Relaxed surfaces of Mg5Ag3 (I4/mcm)

Miller indices refer to the conventional cell with roughly a = 10.8 Å, c = 5.4 Å. A slab's termination, or an adsorbate's site, needn't be the most stable one. Unless it was free, the lattice is the bulk crystal's, which may come from another functional.

A (101) slab (18 Ag and 30 Mg atoms), relaxed in r2SCAN:
48
Lattice="8.0432 0 0 0.9025 7.9924 0 0 0 28.0962" pbc="T T F"
Mg 1.752 4.657 7.374
Mg 6.839 6.098 7.755
Ag 2.269 2.061 7.95
Mg 4.758 3.328 7.931
Ag 6.133 0.853 8.064
Mg 1.577 7.605 8.163
Ag 3.846 5.895 8.617
Mg 7.704 2.933 8.849
Mg 3.865 0.341 9.558
Ag 0.611 5.357 10.047
Mg 2.789 3.623 10.347
Mg 5.9 5.211 10.326
Ag 1.319 1.185 10.387
Mg 7.665 7.982 10.657
Ag 5.331 2.408 10.852
Mg 2.813 6.52 11.309
Mg 7.919 3.075 11.985
Ag 5.378 7.193 12.386
Mg 3.03 1.598 12.694
Ag 0.455 0.415 12.85
Mg 4.894 4.423 12.804
Mg 7.914 5.944 12.984
Ag 2.076 4.247 13.33
Mg 5.889 1.273 13.664
Mg 3.057 6.719 14.432
Ag 6.87 3.745 14.766
Mg 1.032 2.048 15.112
Ag 8.491 7.578 15.246
Mg 4.051 3.569 15.292
Mg 5.916 6.394 15.402
Ag 3.568 0.799 15.71
Mg 1.027 4.917 16.111
Mg 6.132 1.472 16.787
Ag 3.615 5.585 17.245
Mg 1.28 0.011 17.439
Mg 6.157 4.369 17.749
Ag 7.627 6.808 17.709
Mg 3.045 2.782 17.771
Ag 8.334 2.635 18.05
Mg 5.08 7.652 18.538
Mg 1.242 5.059 19.248
Ag 5.1 2.097 19.479
Mg 7.369 0.387 19.933
Ag 2.813 7.139 20.032
Ag 6.677 5.932 20.146
Mg 4.188 4.664 20.165
Mg 2.106 1.895 20.341
Mg 7.193 3.335 20.722

A (321) slab (24 Ag and 40 Mg atoms), relaxed in r2SCAN with the first 30 atoms held:
64
Lattice="8.0432 0 0 3.5305 14.7835 0 0 0 23.9516" pbc="T T F"
Mg 3.119 4.122 10.024
Ag 4.884 11.514 10.024
Mg 6.574 13.819 10.123
Mg 1.033 1.48 10.213
Ag 8.326 4.484 10.24
Mg 7.271 7.395 10.211
Mg 9.433 14.692 10.644
Mg 7.476 10.516 10.704
Mg 6.108 3.029 11.138
Ag 5.052 5.94 11.109
Mg 4.303 8.944 11.135
Mg 10.336 11.388 11.226
Mg 2.217 6.302 11.325
Ag 3.982 13.694 11.325
Ag 3.57 1.735 11.546
Ag 8.003 13.049 12.406
Ag 7.592 1.09 12.627
Mg 9.357 8.482 12.627
Mg 1.238 3.395 12.726
Mg 7.271 5.839 12.816
Ag 6.521 8.844 12.843
Mg 5.466 11.754 12.813
Mg 4.097 4.268 13.247
Mg 2.141 0.091 13.307
Mg 4.303 7.388 13.741
Ag 3.247 10.299 13.712
Mg 10.541 13.304 13.738
Mg 5 0.964 13.828
Ag 6.689 3.27 13.928
Mg 8.455 10.661 13.928
Ag 3.528 4.634 7.425
Ag 6.64 7.018 7.469
Mg 8.535 14.202 7.518
Mg 8.27 9.361 7.643
Mg 1.199 3.031 7.658
Mg 6.293 11.992 7.664
Ag 2.157 0.236 7.785
Mg 9.235 6.183 8.091
Mg 3.221 10.359 8.118
Ag 6.932 1.505 8.444
Mg 6.219 4.458 8.361
Mg 3.424 13.532 8.515
Mg 4.193 1.958 8.551
Mg 4.06 7.091 8.63
Ag 5.74 9.347 8.605
Ag 9 11.869 8.743
Ag 9.803 8.725 9.829
Ag 1.77 6.058 14.123
Ag 2.574 2.914 15.209
Ag 5.834 5.437 15.347
Mg 7.514 7.692 15.321
Mg 8.15 1.251 15.437
Mg 7.381 12.826 15.401
Ag 4.642 13.278 15.508
Mg 5.355 10.326 15.591
Mg 8.353 4.425 15.833
Mg 2.339 8.601 15.86
Ag 9.416 14.547 16.167
Mg 5.281 2.791 16.287
Mg 3.304 5.423 16.309
Mg 10.375 11.753 16.293
Mg 3.039 0.582 16.434
Ag 4.934 7.765 16.483
Ag 8.045 10.149 16.527

A (001) slab (24 Ag and 40 Mg atoms), relaxed in r2SCAN with the first 28 atoms held:
64
Lattice="10.7177 0 0 0 10.7177 0 0 0 25.1772" pbc="T T F"
Mg 8.336 0.831 11.241
Ag 3.569 1.79 11.241
Mg 0.831 2.382 11.241
Mg 6.19 2.977 11.241
Ag 8.928 3.569 11.241
Mg 2.977 4.528 11.241
Mg 7.741 6.19 11.241
Ag 1.79 7.148 11.241
Mg 4.528 7.741 11.241
Mg 9.886 8.336 11.241
Ag 7.148 8.928 11.241
Mg 2.382 9.886 11.241
Ag 0 0 12.589
Mg 5.359 0 12.589
Mg 0 5.359 12.589
Ag 5.359 5.359 12.589
Mg 2.382 0.831 13.936
Ag 7.148 1.79 13.936
Mg 9.886 2.382 13.936
Mg 4.528 2.977 13.936
Ag 1.79 3.569 13.936
Mg 7.741 4.528 13.936
Mg 2.977 6.19 13.936
Ag 8.928 7.148 13.936
Mg 6.19 7.741 13.936
Mg 0.831 8.336 13.936
Ag 3.569 8.928 13.936
Mg 8.336 9.886 13.936
Mg 0 5.359 7.125
Ag 0 0 7.186
Mg 9.956 2.44 8.492
Mg 7.731 4.62 8.517
Mg 2.987 6.098 8.517
Mg 0.762 8.278 8.492
Mg 2.402 0.792 8.561
Mg 4.579 3.011 8.592
Mg 6.139 7.707 8.592
Mg 8.316 9.926 8.561
Ag 1.824 3.55 8.716
Ag 8.893 7.168 8.716
Ag 7.259 1.918 8.889
Ag 3.459 8.8 8.889
Mg 5.359 0 9.515
Ag 5.359 5.359 9.783
Ag 0 0 9.858
Mg 0 5.359 9.858
Mg 5.359 0 15.32
Ag 5.359 5.359 15.319
Ag 0 0 15.394
Mg 0 5.359 15.662
Ag 8.818 3.441 16.288
Ag 1.9 7.276 16.288
Ag 3.534 1.809 16.461
Ag 7.183 8.909 16.461
Mg 0.78 2.348 16.586
Mg 2.957 4.567 16.616
Mg 7.761 6.15 16.616
Mg 9.937 8.37 16.586
Mg 8.346 0.739 16.661
Mg 6.121 2.919 16.685
Mg 4.597 7.799 16.685
Mg 2.372 9.979 16.661
Ag 5.359 5.359 17.991
Mg 5.359 0 18.053

A (211) slab (18 Ag and 30 Mg atoms), relaxed in r2SCAN:
48
Lattice="8.0432 0 0 -2.7076 10.7441 0 0 0 24.6635" pbc="T T F"
Mg 5.701 4.175 7.416
Mg 4.924 7.36 7.612
Mg 0.095 9.101 7.554
Mg 4.98 0.57 7.769
Ag -0.501 6.183 7.802
Ag 2.118 1.174 8.309
Mg 1.045 3.983 8.625
Mg 5.186 10.369 8.65
Ag 2.731 8.82 8.695
Ag 3.47 5.481 8.932
Ag 6.865 2.29 9.129
Mg 4.093 2.671 9.504
Ag -1.367 8.077 9.617
Mg 1.192 6.893 10.025
Mg 6.129 5.338 10.178
Mg 0.362 10.216 10.385
Mg 0.97 1.899 10.923
Mg 4.048 7.682 10.857
Mg 5.916 0.223 10.994
Ag -2.252 9.856 11.437
Mg 3.105 4.389 11.467
Ag 0.298 4.789 11.763
Ag 3.589 1.712 12.165
Mg 6.109 3.122 12.248
Mg -0.773 7.623 12.415
Ag 1.747 9.032 12.499
Ag 5.038 5.955 12.901
Ag 7.587 0.888 13.227
Mg 2.23 6.355 13.196
Mg 4.366 8.845 13.741
Mg -0.581 10.521 13.669
Mg 1.288 3.062 13.807
Mg 4.973 0.528 14.279
Mg -0.793 5.406 14.486
Mg 4.144 3.851 14.638
Ag 6.703 2.667 15.046
Mg 1.243 8.073 15.159
Ag -1.53 8.454 15.535
Ag 1.866 5.263 15.731
Mg 0.15 0.375 16.014
Ag 2.605 1.924 15.969
Mg 4.29 6.761 16.039
Ag 3.217 9.571 16.354
Ag 5.836 4.561 16.861
Mg 0.356 10.174 16.895
Mg 5.24 1.643 17.11
Mg 0.412 3.385 17.052
Mg -0.365 6.569 17.247

A (111) slab (30 Ag and 50 Mg atoms), relaxed in r2SCAN with the first 28 atoms held:
80
Lattice="11.9961 0 0 -2.4206 11.7493 0 0 0 25.3791" pbc="T T F"
Mg 6.916 5.555 10.712
Mg -1.678 9.73 10.712
Ag 5.176 10.446 10.862
Mg -0.468 3.312 10.956
Mg 1.45 5.664 10.956
Ag 6.387 2.948 11.592
Ag 0.768 10.774 11.592
Mg 5.705 8.058 12.227
Mg 7.622 10.41 12.227
Ag 1.979 3.276 12.321
Mg 8.833 3.992 12.471
Mg 0.239 8.167 12.471
Mg 4.183 1.48 12.69
Ag 10.181 1.48 12.69
Ag 2.972 7.354 12.69
Mg 8.97 7.354 12.69
Mg 0.918 0.666 12.908
Mg 4.32 4.841 12.908
Ag -0.822 5.558 13.058
Mg 7.448 0.776 13.152
Mg 3.11 10.173 13.152
Ag 6.766 5.886 13.787
Ag 9.964 9.809 13.787
Mg -0.293 3.169 14.423
Mg 1.624 5.522 14.423
Ag 5.556 10.137 14.517
Mg 6.237 3.279 14.667
Mg 0.414 10.853 14.667
Ag 8.837 1.287 7.743
Mg -0.437 5.336 8.043
Mg 8.094 6.048 7.972
Mg 10.085 8.437 7.983
Mg 11.474 2.087 8.108
Mg 4.375 11.174 8.073
Ag 4.218 1.423 8.225
Ag 5.386 5.358 8.227
Mg 2.593 6.414 8.21
Ag -1.736 11.208 8.246
Mg 6.684 2.928 8.487
Mg 0.891 10.457 8.519
Mg 7.494 10.578 8.697
Ag 1.65 3.72 8.803
Mg 5.548 8.149 8.814
Ag 9.32 3.838 9.17
Ag 0.382 7.839 9.437
Mg 2.085 1.217 10.053
Mg 4.081 3.579 10.075
Ag 7.98 8.18 10.151
Mg 2.818 8.924 10.3
Mg 5.451 0.422 10.427
Mg 8.599 1.377 10.416
Mg 10.205 6.265 10.401
Ag 11.367 0.493 10.453
Ag 4.18 6.385 10.471
Ag 8.973 2.448 14.908
Ag 1.786 8.34 14.926
Mg 2.948 2.569 14.978
Mg 4.554 7.457 14.963
Mg 7.702 8.412 14.953
Mg 7.915 11.659 15.079
Ag 5.173 0.654 15.229
Mg 9.072 5.255 15.304
Mg -0.928 7.617 15.326
Ag 0.775 0.995 15.942
Ag 3.833 4.996 16.209
Mg 7.605 0.685 16.565
Ag -0.493 5.114 16.576
Mg 3.238 10.005 16.682
Mg 6.468 5.906 16.892
Mg 9.842 10.126 16.86
Ag 0.473 9.375 17.133
Mg 10.56 2.419 17.169
Ag 7.767 3.476 17.152
Ag 8.935 7.411 17.154
Mg 1.594 3.498 17.336
Mg 1.678 6.747 17.271
Mg 6.358 9.409 17.306
Mg 3.068 0.397 17.396
Mg 5.059 2.786 17.407
Ag 4.316 7.547 17.636

A (411) slab (30 Ag and 50 Mg atoms), relaxed in r2SCAN with the first 24 atoms held:
80
Lattice="11.0801 0 0 1.2525 11.9305 0 0 0 25.2227" pbc="T T F"
Ag 9.741 8.996 10.657
Mg 1.609 5.254 10.855
Ag 2.235 11.219 10.855
Mg 6.738 9.668 10.999
Mg 5.595 2.263 11.882
Ag 10.097 0.712 12.026
Mg 10.724 6.677 12.026
Ag 2.592 2.934 12.225
Mg 8.813 11.377 12.405
Mg 7.899 4.907 12.535
Mg 3.968 9.682 12.533
Ag 2.357 7.391 12.614
Ag 6.044 7.386 12.609
Mg 4.434 5.095 12.69
Mg 11.583 9.87 12.687
Mg 10.669 3.4 12.817
Ag 5.81 11.843 12.998
Ag 8.132 2.135 13.197
Mg 8.758 8.1 13.197
Mg 1.554 0.584 13.34
Mg 1.664 5.109 14.224
Ag 6.166 3.558 14.367
Mg 6.793 9.523 14.367
Ag 9.741 5.781 14.566
Mg 8 0.548 7.358
Ag 8.068 6.732 7.416
Mg 3.271 8.57 7.373
Mg 8.468 4.053 7.835
Mg 5.448 5.654 7.753
Ag 11.536 9.436 7.805
Mg 5.871 11.253 7.809
Mg 0.922 3.994 7.95
Mg 2.362 11.567 7.991
Ag 2.836 1.782 8.102
Ag 10.267 1.837 8.125
Mg 8.618 9.456 8.136
Ag 6.034 8.391 8.244
Mg 5.711 2.243 8.382
Ag 2.563 6.184 8.443
Mg 10.684 6.813 8.529
Ag 4.205 9.882 9.612
Mg 3.745 3.852 9.712
Mg 10.78 11.336 9.658
Ag 7.873 11.907 9.793
Ag 6.469 4.428 10.138
Mg 1.633 8.529 10.123
Ag 9.928 4.581 10.243
Mg 7.881 6.869 10.159
Mg 0.796 2.081 10.279
Mg 8.377 2.232 10.337
Mg 4.479 7.109 10.338
Mg 3.554 0.544 10.495
Mg 3.595 2.303 14.727
Mg 9.852 0.615 14.885
Mg 6.353 0.765 14.944
Mg 3.922 7.668 14.885
Ag 9.554 10.196 14.98
Mg 6.769 6.248 15.099
Mg 11.6 7.908 15.063
Ag 1.933 10.349 15.084
Ag 0.529 2.87 15.429
Mg 4.656 10.925 15.511
Mg 8.702 3.441 15.565
Ag 4.197 4.895 15.611
Mg 8.798 7.964 16.693
Mg 1.438 0.604 16.84
Ag 5.839 8.593 16.78
Ag 2.367 6.386 16.978
Ag 7.962 1.009 17.097
Ag 4.313 1.064 17.12
Mg 10.863 5.321 17.087
Mg 6.04 3.21 17.232
Mg 7.48 10.783 17.272
Mg 2.531 3.524 17.414
Ag 7.946 5.341 17.417
Mg 11.013 10.724 17.388
Mg 2.954 9.123 17.469
Mg 5.13 6.207 17.849
Ag 11.413 8.045 17.806
Mg 10.229 2.299 17.865

A (112) slab (30 Ag and 50 Mg atoms), relaxed in r2SCAN:
80
Lattice="8.0432 0 0 0 15.157 0 0 0 27.0932" pbc="T T F"
Ag 1.584 0.266 7.545
Ag 4.282 14.227 7.744
Mg 6.008 1.3 7.787
Mg 5.614 6.607 7.996
Mg 3.964 3.862 8.097
Mg 4.094 11.463 8.218
Mg 6.959 12.952 8.17
Ag 6.693 3.993 8.344
Mg 6.979 9.876 8.282
Mg 1.004 5.498 8.715
Mg 0.918 2.526 8.918
Ag 1.134 11.329 9.09
Mg 2.067 8.671 9.192
Ag 3.503 1.319 9.435
Ag 7.678 0.044 9.593
Ag 7.561 7.608 9.616
Mg 2.153 13.837 9.551
Ag 3.466 6.317 9.773
Mg 4.934 8.658 10.317
Mg 5.049 14.144 10.379
Ag 5.925 11.36 10.604
Mg 6.056 2.272 10.669
Mg 6.073 5.337 10.74
Mg 3.131 3.747 10.848
Mg 3.195 11.276 10.968
Mg 0.119 9.828 11.411
Mg 0.051 12.88 11.438
Ag 0.25 3.791 11.512
Mg 1.259 1.1 11.715
Mg 1.208 6.504 11.705
Ag 6.74 0.042 12.267
Ag 6.696 7.584 12.267
Ag 2.653 8.843 12.374
Ag 2.648 13.857 12.375
Mg 4.095 1.087 12.762
Mg 4.07 6.472 12.783
Ag 5.042 3.773 13.062
Mg 5.226 9.847 13.192
Mg 5.219 12.877 13.187
Mg 2.246 3.802 13.51
Mg 2.187 11.355 13.583
Mg 7.257 2.28 13.906
Mg 7.251 5.31 13.901
Ag 7.435 11.384 14.031
Mg 0.363 8.685 14.31
Mg 0.338 14.07 14.332
Ag 1.785 1.3 14.718
Ag 1.78 6.314 14.719
Ag 5.781 7.573 14.826
Ag 5.736 15.115 14.826
Mg 3.225 8.653 15.388
Mg 3.174 14.057 15.378
Ag 4.183 11.366 15.581
Mg 4.382 2.277 15.655
Mg 4.314 5.329 15.682
Mg 1.238 3.881 16.125
Mg 1.302 11.41 16.245
Mg 6.403 9.82 16.353
Mg 6.421 12.885 16.424
Ag 6.551 3.797 16.489
Mg 7.427 1.013 16.714
Mg 7.542 6.499 16.776
Ag 0.967 8.84 17.32
Mg 2.28 1.32 17.542
Ag 4.916 7.549 17.477
Ag 4.799 15.113 17.501
Ag 0.93 13.838 17.658
Mg 2.366 6.486 17.901
Ag 3.299 3.828 18.003
Mg 3.515 12.631 18.176
Mg 3.429 9.659 18.379
Ag 5.784 11.164 18.749
Mg 5.497 5.281 18.811
Mg 5.518 2.205 18.924
Mg 0.339 3.694 18.875
Mg 0.469 11.295 18.997
Mg 6.862 8.55 19.098
Ag 0.151 0.93 19.35
Mg 6.468 13.857 19.306
Ag 2.849 14.891 19.549

A (301) slab (24 Ag and 40 Mg atoms), relaxed in r2SCAN with the first 24 atoms held:
64
Lattice="10.7177 0 0 5.3588 9.698 0 0 0 26.1138" pbc="T T F"
Ag 8.928 3.95 10.971
Ag 7.148 7.179 10.976
Mg 9.886 6.852 11.47
Mg 2.977 0.256 11.666
Ag 5.359 1.838 11.718
Mg 10.718 1.838 11.718
Mg 2.977 3.42 11.769
Mg 4.528 6.523 11.966
Ag 12.507 6.196 12.46
Ag 14.287 9.425 12.465
Mg 11.549 9.097 12.959
Mg 7.741 2.502 13.155
Ag 5.359 4.084 13.207
Mg 10.718 4.084 13.207
Mg 7.741 5.666 13.258
Mg 6.19 8.768 13.455
Ag 8.928 8.441 13.948
Ag 1.79 1.972 13.954
Mg 4.528 1.645 14.447
Mg 2.977 4.747 14.644
Ag 5.359 6.33 14.696
Mg 10.718 6.33 14.696
Mg 13.695 7.912 14.747
Mg 9.886 1.316 14.944
Mg 5.253 4.302 7.26
Ag 10.763 4.752 7.25
Mg 2.265 3.279 7.386
Mg 13.174 6.492 7.35
Mg 11.757 9.643 7.657
Ag 14.353 9.134 8.148
Ag 7.222 2.708 8.207
Mg 9.996 2.251 8.385
Ag 10.624 7.147 8.536
Mg 8.338 5.445 8.567
Mg 5.378 6.89 8.639
Mg 8.262 8.783 8.793
Mg 4.503 2.001 9.069
Ag 3.553 4.919 9.518
Ag 1.792 1.747 9.591
Mg 11.486 4.661 9.957
Mg 13.04 7.664 10.186
Mg 5.413 9.22 10.232
Ag 10.7 9.274 10.222
Mg 7.815 1.163 10.344
Mg 6.204 4.299 10.484
Ag 8.927 4.212 15.425
Ag 7.177 1.087 15.55
Mg 6.184 3.843 15.889
Mg 7.761 7.045 16.017
Ag 5.308 8.557 16.229
Mg 10.84 8.694 16.184
Mg 2.337 0.581 16.403
Mg 11.489 3.525 16.54
Ag 3.521 3.225 16.784
Ag 12.486 6.318 16.82
Mg 4.419 5.938 17.413
Mg 8.453 2.709 17.739
Mg 13.621 9.095 17.653
Ag 10.616 1.074 17.8
Mg 5.334 1.442 17.78
Mg 9.897 5.896 17.826
Ag 7.152 5.31 18.042
Ag 9.07 8.622 18.193
Mg 6.388 8.039 18.661

A (210) slab (30 Ag and 50 Mg atoms), relaxed in r2SCAN:
80
Lattice="5.3886 0 0 0 23.9654 0 0 0 25.5868" pbc="T T F"
Ag 0 19.059 7.43
Mg 2.694 10.127 7.46
Mg 2.694 13.71 7.473
Mg 2.694 2.36 7.829
Mg 0 21.816 7.881
Ag 1.339 4.821 7.952
Ag 4.049 4.821 7.952
Ag 0 8.763 7.987
Mg 0 11.586 8.033
Ag 0 0.683 8.09
Mg 1.348 16.683 8.092
Mg 4.04 16.683 8.092
Mg 2.694 7.291 8.29
Mg 2.694 19.745 8.39
Mg 2.694 23.394 8.632
Ag 0 14.305 8.674
Ag 2.694 11.955 9.577
Mg 0 2.983 9.703
Mg 0 6.54 9.772
Mg 0 19.046 10.151
Mg 2.694 14.693 10.309
Ag 1.357 21.521 10.347
Ag 4.032 21.521 10.347
Mg 1.349 9.55 10.404
Mg 4.039 9.55 10.404
Ag 2.694 17.58 10.431
Ag 2.694 1.58 10.465
Mg 2.694 4.48 10.452
Mg 0 0.076 10.758
Mg 0 12.642 10.928
Mg 0 16.162 11.027
Ag 2.694 7.17 11.204
Ag 0 4.789 11.951
Mg 2.694 19.761 12.174
Mg 2.694 23.288 12.198
Mg 2.694 11.886 12.446
Mg 0 7.496 12.708
Ag 0 10.416 12.747
Mg 1.339 2.397 12.793
Mg 4.049 2.397 12.793
Ag 1.343 14.379 12.793
Ag 4.045 14.379 12.793
Ag 0 18.342 12.84
Mg 0 21.263 12.879
Mg 2.694 16.873 13.141
Mg 2.694 5.47 13.388
Mg 2.694 8.998 13.413
Ag 0 0.004 13.636
Ag 2.694 21.589 14.383
Mg 0 12.597 14.56
Mg 0 16.116 14.659
Mg 0 4.717 14.829
Mg 2.694 0.313 15.135
Ag 2.694 3.213 15.122
Ag 1.357 7.238 15.24
Ag 4.032 7.238 15.24
Ag 2.694 11.178 15.156
Mg 1.349 19.208 15.183
Mg 4.039 19.208 15.183
Mg 2.694 14.065 15.277
Mg 0 9.713 15.436
Mg 0 22.218 15.815
Mg 0 1.81 15.884
Ag 2.694 16.804 16.01
Ag 0 14.454 16.913
Mg 2.694 5.365 16.955
Mg 2.694 9.013 17.197
Mg 2.694 21.467 17.296
Ag 0 4.11 17.497
Mg 1.348 12.076 17.495
Mg 4.04 12.076 17.495
Mg 0 17.173 17.554
Ag 0 19.995 17.6
Ag 1.339 23.938 17.635
Ag 4.049 23.938 17.635
Mg 0 6.943 17.706
Mg 2.694 2.433 17.758
Mg 2.694 15.048 18.114
Mg 2.694 18.631 18.126
Ag 0 9.699 18.157

A (110) slab (24 Ag and 40 Mg atoms), relaxed in r2SCAN:
64
Lattice="8.0432 0 0 -3.6101 10.1546 0 0 0 29.557" pbc="T T F"
Mg 4.013 0.157 7.429
Mg 1.322 7.459 7.429
Ag -1.399 8.161 7.407
Ag 3.124 9.61 7.407
Mg 1.04 0.304 8.656
Mg 6.217 2.056 8.665
Mg -0.881 5.56 8.665
Mg 4.296 7.312 8.656
Ag 3.497 1.501 9.711
Ag 1.838 6.115 9.711
Mg 1.221 3.313 9.804
Mg 4.115 4.303 9.804
Mg -0.571 8.394 10.036
Mg 2.297 9.377 10.036
Ag -1.354 3.808 10.837
Ag -0.379 1.287 10.962
Ag 5.715 6.329 10.962
Ag -3.159 8.885 11.028
Mg 2.173 0.767 12.101
Mg 5.036 1.782 12.062
Mg 0.299 5.834 12.062
Mg 3.162 6.849 12.101
Ag 2.668 3.808 12.21
Ag 0.863 8.885 12.339
Mg 0.105 2.926 13.233
Mg 5.231 4.69 13.233
Mg -1.693 7.963 13.26
Mg 3.419 9.807 13.26
Mg 4.028 0.018 14.779
Ag 1.189 0.46 14.779
Ag 5.962 2.118 14.779
Mg 3.138 2.551 14.779
Mg 2.197 5.065 14.779
Ag -0.626 5.498 14.779
Ag 4.147 7.156 14.779
Mg 1.308 7.597 14.779
Mg 0.105 2.926 16.324
Mg 5.231 4.69 16.324
Mg -1.693 7.963 16.297
Mg 3.419 9.807 16.297
Ag 0.863 8.885 17.218
Ag 2.668 3.808 17.347
Mg 2.173 0.767 17.456
Mg 5.036 1.782 17.495
Mg 0.299 5.834 17.495
Mg 3.162 6.849 17.456
Ag -3.159 8.885 18.529
Ag -0.379 1.287 18.595
Ag 5.715 6.329 18.595
Ag -1.354 3.808 18.72
Mg -0.571 8.394 19.521
Mg 2.297 9.377 19.521
Ag 3.497 1.501 19.846
Mg 1.221 3.313 19.753
Mg 4.115 4.303 19.753
Ag 1.838 6.115 19.846
Mg 1.04 0.304 20.901
Mg 6.217 2.056 20.892
Mg -0.881 5.56 20.892
Mg 4.296 7.312 20.901
Mg 4.013 0.157 22.128
Mg 1.322 7.459 22.128
Ag -1.399 8.161 22.15
Ag 3.124 9.61 22.15
